Relaxed structures from a DFT study of these cases:
- HfCl4 adsorbed on a full inhibitor layer of pyridine (bound by pyridine → C5H4N* + ½ H2; 4.5 per nm²) on bare TiN(100)
- the reaction HfCl4 → HfCl3* + Cl* at a full inhibitor layer of pyridine (bound by pyridine → C5H4N* + ½ H2; 4.5 per nm²) on bare TiN(100)
- HfCl4 adsorbed on a full inhibitor layer of pyridine (bound by pyridine → C5H4N* + ½ H2; 4.5 per nm²), less one molecule per cell, on bare TiN(100)
- the reaction HfCl4 → HfCl3* + Cl* at a full inhibitor layer of pyridine (bound by pyridine → C5H4N* + ½ H2; 4.5 per nm²), less one molecule per cell, on bare TiN(100)

They can include metastable forms and reference structures, such as a clean host or a free molecule. Learned potentials proposed many of the starting structures, and made any amorphous part.

A slab (C35Cl4H28HfN87Ti80), relaxed in r2SCAN+rVV10 with the first 80 atoms held:
235
Lattice="13.3585 0 0 0 13.3585 0 0 0 30" pbc="T T F"
N 0 0 6
N 6.679 0 6
Ti 4.676 0.668 6
Ti 11.355 0.668 6
N 2.672 1.336 6
N 9.351 1.336 6
Ti 0.668 2.004 6
Ti 7.347 2.004 6
N 5.343 2.672 6
N 12.023 2.672 6
Ti 3.34 3.34 6
Ti 10.019 3.34 6
N 1.336 4.008 6
N 8.015 4.008 6
Ti 6.011 4.676 6
Ti 12.691 4.676 6
N 4.008 5.343 6
N 10.687 5.343 6
Ti 2.004 6.011 6
Ti 8.683 6.011 6
N 0 6.679 6
N 6.679 6.679 6
Ti 4.676 7.347 6
Ti 11.355 7.347 6
N 2.672 8.015 6
N 9.351 8.015 6
Ti 0.668 8.683 6
Ti 7.347 8.683 6
N 5.343 9.351 6
N 12.023 9.351 6
Ti 3.34 10.019 6
Ti 10.019 10.019 6
N 1.336 10.687 6
N 8.015 10.687 6
Ti 6.011 11.355 6
Ti 12.691 11.355 6
N 4.008 12.023 6
N 10.687 12.023 6
Ti 2.004 12.691 6
Ti 8.683 12.691 6
Ti 0 0 8.112
Ti 6.679 0 8.112
N 4.676 0.668 8.112
N 11.355 0.668 8.112
Ti 2.672 1.336 8.112
Ti 9.351 1.336 8.112
N 0.668 2.004 8.112
N 7.347 2.004 8.112
Ti 5.343 2.672 8.112
Ti 12.023 2.672 8.112
N 3.34 3.34 8.112
N 10.019 3.34 8.112
Ti 1.336 4.008 8.112
Ti 8.015 4.008 8.112
N 6.011 4.676 8.112
N 12.691 4.676 8.112
Ti 4.008 5.343 8.112
Ti 10.687 5.343 8.112
N 2.004 6.011 8.112
N 8.683 6.011 8.112
Ti 0 6.679 8.112
Ti 6.679 6.679 8.112
N 4.676 7.347 8.112
N 11.355 7.347 8.112
Ti 2.672 8.015 8.112
Ti 9.351 8.015 8.112
N 0.668 8.683 8.112
N 7.347 8.683 8.112
Ti 5.343 9.351 8.112
Ti 12.023 9.351 8.112
N 3.34 10.019 8.112
N 10.019 10.019 8.112
Ti 1.336 10.687 8.112
Ti 8.015 10.687 8.112
N 6.011 11.355 8.112
N 12.691 11.355 8.112
Ti 4.008 12.023 8.112
Ti 10.687 12.023 8.112
N 2.004 12.691 8.112
N 8.683 12.691 8.112
Ti 4.677 0.66 10.232
Ti 11.374 0.673 10.222
N 9.351 1.338 10.247
Ti 7.329 2.004 10.223
N 5.336 2.669 10.245
N 12.028 2.68 10.247
Ti 10.023 3.351 10.23
N 8.023 4.014 10.241
Ti 6.03 4.668 10.221
Ti 12.714 4.67 10.23
N 4 5.328 10.249
N 10.689 5.355 10.249
Ti 1.974 6.011 10.226
Ti 8.66 6.037 10.224
N 6.671 6.675 10.241
Ti 4.677 7.339 10.224
Ti 11.363 7.366 10.245
N 2.673 8.009 10.249
Ti 0.673 8.668 10.235
Ti 7.361 8.679 10.229
N 5.342 9.354 10.25
Ti 3.324 10.018 10.225
Ti 10.004 10.037 10.238
Ti 12.681 11.349 10.245
Ti 6.026 11.378 10.239
N 4.007 12.017 10.247
N 10.686 12.032 10.247
Ti 1.998 12.707 10.248
Ti 8.678 12.675 10.232
N 6.684 0.004 10.253
N 2.672 1.325 10.261
Ti 0.664 1.991 10.251
Ti 3.325 3.302 10.253
N 1.338 3.993 10.257
N 13.355 6.683 10.251
N 9.357 8.026 10.257
N 12.019 9.354 10.26
N 1.333 10.686 10.258
N 8.01 10.685 10.254
N 13.355 13.351 10.26
N 4.692 0.667 12.224
Ti 9.358 1.356 12.234
Ti 3.999 5.324 12.231
Ti 10.695 5.365 12.235
Ti 5.337 9.338 12.235
N 11.338 0.725 12.26
N 0.686 1.955 12.313
N 7.392 2.045 12.259
Ti 8.034 4.027 12.347
N 5.981 4.642 12.277
N 12.683 4.719 12.282
N 2.014 5.956 12.27
N 8.715 6.045 12.276
N 7.3 8.647 12.262
N 0.657 8.7 12.268
Ti 12.014 9.353 12.342
N 10.03 10.046 12.298
Ti 1.344 10.681 12.339
N 12.69 11.34 12.284
N 1.966 12.665 12.3
Ti 6.7 0.03 12.435
Ti 5.341 2.671 12.361
Ti 12.007 2.698 12.416
N 3.338 3.325 12.446
N 10.024 3.358 12.416
Ti 1.334 3.97 12.383
Ti 0.027 6.687 12.437
Ti 6.654 6.653 12.409
N 4.678 7.329 12.396
N 11.351 7.342 12.395
Ti 2.686 7.999 12.408
Ti 9.328 8.033 12.378
N 3.361 10.011 12.358
Ti 7.987 10.69 12.428
N 6.012 11.352 12.413
Ti 4.029 12.007 12.352
Ti 10.658 12.037 12.413
N 8.678 12.707 12.412
Ti 13.322 13.348 12.398
Ti 2.685 1.292 12.465
N 2.166 7.625 14.342
N 5.761 2.088 14.415
N 7.78 4.741 14.414
C 6.995 5.868 14.449
C 0.876 7.053 14.446
N 8.888 8.68 14.444
C 8.168 9.845 14.448
C 11.287 12.531 14.437
N 3.8 12.623 14.382
C 3.17 0.471 14.495
C 6.494 0.93 14.458
C 12.724 3.107 14.456
N 0.627 3.647 14.454
N 12.543 13.063 14.459
Cl 11.857 9.404 14.878
Cl 1.431 10.679 14.865
H 4.691 10.976 15.245
H 8.93 3.346 15.406
H 4.892 3.685 15.391
H 3.786 8.443 15.36
C 4.201 11.924 15.449
C 5.488 2.785 15.521
C 8.298 4.222 15.53
H 2.249 4.366 15.508
H 9.791 7.155 15.503
C 2.839 7.925 15.489
H 0.795 0.353 15.562
C 1.254 3.935 15.598
C 9.195 8.06 15.585
H 9.64 11.88 15.635
C 10.631 12.317 15.649
C 13.152 13.31 15.622
C 7.045 0.57 15.692
H 11.115 2.457 15.715
C 12.105 2.901 15.692
C 6.626 6.355 15.704
C 0.384 6.752 15.705
C 7.658 10.291 15.67
H 7.028 11.173 15.683
H 7.695 13.065 15.745
C 2.972 0.951 15.792
H 12.751 6.313 15.779
H 5.98 7.226 15.761
H 2.489 1.911 15.929
Hf 0.328 9.129 16.526
C 4 12.365 16.741
C 6.772 1.292 16.848
C 5.949 2.406 16.769
C 0.684 3.709 16.841
C 8.024 4.739 16.787
C 2.4 7.607 16.751
C 8.782 8.524 16.823
C 12.56 13.057 16.848
C 3.366 0.229 16.91
C 12.755 3.193 16.886
C 7.132 5.798 16.874
C 1.1 7.024 16.931
C 7.968 9.644 16.862
C 11.263 12.564 16.862
H 5.696 2.996 17.64
H 3.012 7.867 17.605
H 4.315 11.76 17.581
H 1.237 3.948 17.74
H 8.468 4.289 17.665
H 9.081 7.999 17.719
H 7.193 0.985 17.8
H 12.27 3.007 17.838
H 6.859 6.207 17.841
H 7.589 10.016 17.809
H 10.763 12.347 17.8
H 13.115 13.244 17.758
H 3.186 0.619 17.907
H 0.796 6.586 17.872
Cl 11.91 8.734 18.068
Cl 1.441 10.434 18.182

A slab (C35Cl4H28HfN87Ti80), relaxed in r2SCAN+rVV10 with the first 80 atoms held:
235
Lattice="13.3585 0 0 0 13.3585 0 0 0 30" pbc="T T F"
N 0 0 6
N 6.679 0 6
Ti 4.676 0.668 6
Ti 11.355 0.668 6
N 2.672 1.336 6
N 9.351 1.336 6
Ti 0.668 2.004 6
Ti 7.347 2.004 6
N 5.343 2.672 6
N 12.023 2.672 6
Ti 3.34 3.34 6
Ti 10.019 3.34 6
N 1.336 4.008 6
N 8.015 4.008 6
Ti 6.011 4.676 6
Ti 12.691 4.676 6
N 4.008 5.343 6
N 10.687 5.343 6
Ti 2.004 6.011 6
Ti 8.683 6.011 6
N 0 6.679 6
N 6.679 6.679 6
Ti 4.676 7.347 6
Ti 11.355 7.347 6
N 2.672 8.015 6
N 9.351 8.015 6
Ti 0.668 8.683 6
Ti 7.347 8.683 6
N 5.343 9.351 6
N 12.023 9.351 6
Ti 3.34 10.019 6
Ti 10.019 10.019 6
N 1.336 10.687 6
N 8.015 10.687 6
Ti 6.011 11.355 6
Ti 12.691 11.355 6
N 4.008 12.023 6
N 10.687 12.023 6
Ti 2.004 12.691 6
Ti 8.683 12.691 6
Ti 0 0 8.112
Ti 6.679 0 8.112
N 4.676 0.668 8.112
N 11.355 0.668 8.112
Ti 2.672 1.336 8.112
Ti 9.351 1.336 8.112
N 0.668 2.004 8.112
N 7.347 2.004 8.112
Ti 5.343 2.672 8.112
Ti 12.023 2.672 8.112
N 3.34 3.34 8.112
N 10.019 3.34 8.112
Ti 1.336 4.008 8.112
Ti 8.015 4.008 8.112
N 6.011 4.676 8.112
N 12.691 4.676 8.112
Ti 4.008 5.343 8.112
Ti 10.687 5.343 8.112
N 2.004 6.011 8.112
N 8.683 6.011 8.112
Ti 0 6.679 8.112
Ti 6.679 6.679 8.112
N 4.676 7.347 8.112
N 11.355 7.347 8.112
Ti 2.672 8.015 8.112
Ti 9.351 8.015 8.112
N 0.668 8.683 8.112
N 7.347 8.683 8.112
Ti 5.343 9.351 8.112
Ti 12.023 9.351 8.112
N 3.34 10.019 8.112
N 10.019 10.019 8.112
Ti 1.336 10.687 8.112
Ti 8.015 10.687 8.112
N 6.011 11.355 8.112
N 12.691 11.355 8.112
Ti 4.008 12.023 8.112
Ti 10.687 12.023 8.112
N 2.004 12.691 8.112
N 8.683 12.691 8.112
Ti 4.677 0.659 10.227
Ti 11.372 0.676 10.214
N 9.352 1.347 10.246
Ti 0.672 1.989 10.243
Ti 7.329 2.005 10.223
N 5.337 2.669 10.236
N 12.029 2.677 10.244
Ti 3.331 3.3 10.24
Ti 10.029 3.377 10.242
N 8.024 4.017 10.248
Ti 6.034 4.673 10.211
Ti 12.695 4.666 10.238
N 4.001 5.329 10.242
Ti 1.973 6.004 10.237
Ti 8.682 6.033 10.246
N 6.675 6.674 10.237
N 13.348 6.683 10.239
Ti 4.675 7.341 10.221
N 2.672 8.008 10.24
Ti 0.673 8.694 10.228
Ti 7.371 8.67 10.231
N 5.341 9.356 10.245
Ti 3.312 10.023 10.218
Ti 10.005 10.037 10.235
N 8.009 10.684 10.242
Ti 12.693 11.346 10.24
Ti 6.028 11.383 10.233
N 4.009 12.018 10.237
N 10.686 12.034 10.242
Ti 1.996 12.697 10.242
Ti 8.672 12.677 10.22
N 6.683 0.008 10.252
N 2.673 1.32 10.26
N 1.338 3.991 10.255
N 10.692 5.359 10.272
N 9.365 8.023 10.281
N 12.013 9.349 10.258
N 1.335 10.69 10.258
N 13.356 13.354 10.257
Ti 11.356 7.35 10.428
N 4.69 0.664 12.219
Ti 9.36 1.368 12.228
Ti 3.988 5.337 12.224
Ti 5.344 9.332 12.225
N 11.345 0.725 12.251
N 0.698 1.941 12.29
N 7.384 2.046 12.269
Ti 5.332 2.673 12.345
N 5.973 4.642 12.253
N 12.702 4.683 12.283
N 2.032 5.954 12.301
N 8.698 6.044 12.306
Ti 0.09 6.652 12.322
Ti 2.666 8.024 12.339
N 0.674 8.706 12.26
N 7.291 8.651 12.265
Ti 12.024 9.427 12.331
N 3.362 10.011 12.345
N 10.017 10.054 12.292
N 12.695 11.357 12.276
Ti 4.04 11.999 12.333
N 1.974 12.664 12.282
Ti 6.701 0.048 12.441
Ti 12.043 2.677 12.416
N 3.342 3.316 12.435
N 10.02 3.337 12.392
Ti 1.357 3.951 12.383
Ti 8.005 4.026 12.359
Ti 10.684 5.314 12.366
Ti 6.63 6.645 12.405
N 4.669 7.335 12.395
Ti 9.263 8.051 12.416
Ti 7.988 10.721 12.396
N 6.011 11.358 12.396
Ti 10.629 12.071 12.393
N 8.673 12.719 12.406
Ti 13.317 13.327 12.399
Ti 2.691 1.277 12.466
Ti 1.37 10.689 12.463
N 11.403 7.37 12.632
N 5.681 2.091 14.399
N 0.722 3.543 14.439
N 7.61 4.688 14.432
C 6.872 5.846 14.439
N 2.062 7.65 14.374
C 8.096 9.952 14.417
N 3.817 12.566 14.363
C 11.21 12.596 14.415
C 3.167 0.4 14.503
C 6.435 0.947 14.484
C 12.834 2.966 14.457
N 8.735 8.743 14.515
N 12.507 13.013 14.469
C 0.854 7.007 14.598
Hf 11.94 7.348 14.755
Cl 11.836 9.696 14.845
Cl 1.435 10.672 14.775
Cl 10.715 5.243 14.877
H 3.86 8.308 15.099
H 4.662 10.873 15.174
H 4.7 3.658 15.31
C 2.935 7.806 15.367
C 4.171 11.812 15.407
C 5.299 2.768 15.484
H 8.603 3.216 15.481
H 2.384 4.208 15.465
H 6.902 11.382 15.454
H 0.8 0.068 15.619
C 1.398 3.763 15.572
C 8.01 4.122 15.571
C 7.486 10.476 15.555
H 9.466 12.13 15.557
C 10.497 12.457 15.605
C 13.118 13.143 15.647
H 11.302 2.194 15.739
C 12.286 2.651 15.702
C 6.446 6.336 15.675
H 9.251 7.145 15.718
H 5.844 7.237 15.702
C 8.815 8.135 15.7
C 6.903 0.605 15.758
C 2.913 0.807 15.814
C 0.664 6.467 15.876
H 7.581 13.128 15.864
H 2.41 1.747 15.983
H 13.164 5.824 16.085
C 2.717 7.373 16.668
C 3.921 12.186 16.712
C 5.655 2.384 16.763
C 0.885 3.45 16.82
C 7.685 4.638 16.816
C 7.625 9.872 16.801
C 11.121 12.625 16.836
C 3.274 0.037 16.913
C 6.508 1.299 16.895
C 12.974 2.891 16.884
C 6.853 5.744 16.867
C 1.553 6.673 16.93
C 8.331 8.687 16.879
C 12.472 12.934 16.856
Cl 11.492 7.468 17.207
H 3.456 7.568 17.434
H 4.214 11.543 17.531
H 5.308 2.952 17.616
H 1.474 3.639 17.709
H 8.047 4.152 17.712
H 7.184 10.319 17.688
H 12.536 2.628 17.84
H 6.546 6.159 17.822
H 8.494 8.163 17.811
H 10.569 12.484 17.76
H 13.026 13.037 17.78
H 3.054 0.385 17.918
H 6.861 0.991 17.875
H 1.33 6.279 17.913

A slab (C35Cl4H28HfN87Ti80), relaxed in r2SCAN+rVV10 with the first 80 atoms held:
235
Lattice="13.3585 0 0 0 13.3585 0 0 0 30" pbc="T T F"
N 0 0 6
N 6.679 0 6
Ti 4.676 0.668 6
Ti 11.355 0.668 6
N 2.672 1.336 6
N 9.351 1.336 6
Ti 0.668 2.004 6
Ti 7.347 2.004 6
N 5.343 2.672 6
N 12.023 2.672 6
Ti 3.34 3.34 6
Ti 10.019 3.34 6
N 1.336 4.008 6
N 8.015 4.008 6
Ti 6.011 4.676 6
Ti 12.691 4.676 6
N 4.008 5.343 6
N 10.687 5.343 6
Ti 2.004 6.011 6
Ti 8.683 6.011 6
N 0 6.679 6
N 6.679 6.679 6
Ti 4.676 7.347 6
Ti 11.355 7.347 6
N 2.672 8.015 6
N 9.351 8.015 6
Ti 0.668 8.683 6
Ti 7.347 8.683 6
N 5.343 9.351 6
N 12.023 9.351 6
Ti 3.34 10.019 6
Ti 10.019 10.019 6
N 1.336 10.687 6
N 8.015 10.687 6
Ti 6.011 11.355 6
Ti 12.691 11.355 6
N 4.008 12.023 6
N 10.687 12.023 6
Ti 2.004 12.691 6
Ti 8.683 12.691 6
Ti 0 0 8.112
Ti 6.679 0 8.112
N 4.676 0.668 8.112
N 11.355 0.668 8.112
Ti 2.672 1.336 8.112
Ti 9.351 1.336 8.112
N 0.668 2.004 8.112
N 7.347 2.004 8.112
Ti 5.343 2.672 8.112
Ti 12.023 2.672 8.112
N 3.34 3.34 8.112
N 10.019 3.34 8.112
Ti 1.336 4.008 8.112
Ti 8.015 4.008 8.112
N 6.011 4.676 8.112
N 12.691 4.676 8.112
Ti 4.008 5.343 8.112
Ti 10.687 5.343 8.112
N 2.004 6.011 8.112
N 8.683 6.011 8.112
Ti 0 6.679 8.112
Ti 6.679 6.679 8.112
N 4.676 7.347 8.112
N 11.355 7.347 8.112
Ti 2.672 8.015 8.112
Ti 9.351 8.015 8.112
N 0.668 8.683 8.112
N 7.347 8.683 8.112
Ti 5.343 9.351 8.112
Ti 12.023 9.351 8.112
N 3.34 10.019 8.112
N 10.019 10.019 8.112
Ti 1.336 10.687 8.112
Ti 8.015 10.687 8.112
N 6.011 11.355 8.112
N 12.691 11.355 8.112
Ti 4.008 12.023 8.112
Ti 10.687 12.023 8.112
N 2.004 12.691 8.112
N 8.683 12.691 8.112
Ti 4.674 0.657 10.239
Ti 11.374 0.674 10.224
N 9.354 1.338 10.244
Ti 7.332 2.011 10.216
Ti 3.327 3.295 10.246
Ti 10.023 3.353 10.232
N 8.023 4.021 10.239
Ti 6.027 4.668 10.228
Ti 12.714 4.665 10.22
N 10.685 5.351 10.242
Ti 1.98 6.001 10.225
Ti 8.653 6.044 10.219
N 6.667 6.68 10.25
N 13.355 6.678 10.23
Ti 11.355 7.349 10.226
Ti 4.675 7.357 10.248
N 9.347 8.031 10.249
Ti 0.69 8.661 10.217
N 12.019 9.355 10.24
Ti 3.34 10.013 10.229
Ti 9.986 10.043 10.222
N 1.337 10.688 10.247
Ti 12.683 11.37 10.224
N 10.686 12.033 10.242
Ti 2.007 12.71 10.238
Ti 8.68 12.673 10.236
N 6.683 0 10.252
N 2.674 1.324 10.269
Ti 0.67 1.986 10.259
N 5.336 2.666 10.257
N 12.03 2.677 10.25
N 1.339 3.989 10.254
N 4.002 5.33 10.254
N 2.675 8.002 10.267
Ti 7.334 8.69 10.259
N 5.336 9.354 10.271
N 8.004 10.684 10.266
Ti 6.018 11.352 10.253
N 4.01 12.017 10.264
N 0 13.356 10.257
Ti 9.371 1.358 12.232
N 7.401 2.063 12.222
Ti 4.007 5.325 12.237
Ti 10.685 5.359 12.229
Ti 12.026 9.355 12.222
N 4.692 0.662 12.251
N 11.338 0.718 12.272
N 0.687 1.948 12.325
Ti 8.03 4.034 12.349
N 5.982 4.643 12.292
N 12.676 4.718 12.265
N 2.01 5.956 12.279
N 8.717 6.052 12.261
N 0.654 8.699 12.257
N 7.3 8.656 12.306
N 3.313 10.014 12.297
N 10.05 10.047 12.282
Ti 1.348 10.673 12.322
N 12.697 11.323 12.265
N 1.976 12.659 12.3
Ti 6.731 0.024 12.399
Ti 5.339 2.666 12.374
Ti 12.012 2.707 12.424
N 3.341 3.317 12.443
N 10.025 3.361 12.417
Ti 1.344 3.977 12.374
Ti 6.655 6.673 12.424
Ti 13.331 6.686 12.389
N 4.652 7.312 12.402
N 11.35 7.356 12.403
Ti 2.645 7.946 12.399
Ti 9.36 8.03 12.362
Ti 5.292 9.345 12.385
N 6.019 11.374 12.396
Ti 4.016 12.018 12.414
Ti 10.669 12.016 12.413
N 8.691 12.704 12.411
Ti 13.316 13.352 12.39
Ti 2.685 1.274 12.545
Ti 8.001 10.672 12.456
C 6.748 0.994 14.382
N 5.885 2.053 14.428
N 0.64 3.705 14.437
N 7.835 4.789 14.412
C 0.613 7.062 14.43
N 9.106 8.701 14.421
C 11.368 12.399 14.438
N 12.561 13.061 14.44
C 3.103 0.471 14.529
C 12.735 3.172 14.459
C 7.062 5.923 14.457
N 1.923 7.435 14.509
C 8.359 9.847 14.495
N 3.833 12.544 14.451
Cl 4.899 9.519 14.821
Cl 1.262 10.551 14.802
H 5.853 12.014 14.934
C 4.957 12.475 15.312
H 9.055 3.441 15.378
H 10.131 7.178 15.357
H 0.689 0.632 15.502
C 7.549 0.746 15.505
C 8.43 4.318 15.51
H 2.268 4.463 15.457
H 12.183 6.682 15.544
C 9.551 8.081 15.518
H 8.303 13.325 15.453
C 13.109 0.108 15.586
C 5.642 2.685 15.58
H 4.902 3.48 15.551
C 1.273 4.039 15.566
C 13.227 6.968 15.607
H 11.127 2.58 15.748
C 12.118 3.021 15.703
C 6.784 6.475 15.709
C 2.507 7.563 15.71
H 3.566 7.778 15.712
H 9.84 11.566 15.672
C 10.769 12.116 15.663
C 2.895 0.851 15.812
H 6.159 7.36 15.77
C 7.97 10.264 15.772
H 7.323 11.126 15.879
H 2.357 1.762 16.055
Hf 3.206 11.172 16.266
C 4.801 12.932 16.595
C 7.343 1.441 16.688
C 6.32 2.38 16.75
C 0.698 3.88 16.816
C 8.238 4.886 16.76
C 0.443 7.216 16.846
C 9.261 8.528 16.794
C 12.537 13.22 16.823
C 3.488 0.068 16.906
C 12.768 3.37 16.882
C 7.362 5.956 16.864
C 1.804 7.477 16.902
C 8.413 9.619 16.92
C 11.348 12.516 16.863
H 5.576 12.798 17.338
H 7.953 1.234 17.563
H 8.74 4.469 17.625
H 13.042 0.195 17.72
H 6.089 2.915 17.661
H 1.247 4.169 17.703
H 9.651 8.001 17.655
H 12.28 3.233 17.842
H 7.155 6.411 17.827
H 13.208 7.181 17.753
H 2.321 7.649 17.837
H 10.877 12.272 17.81
H 3.266 0.341 17.93
Cl 4.565 10.026 17.915
H 8.098 9.969 17.898
Cl 1.469 11.138 17.934
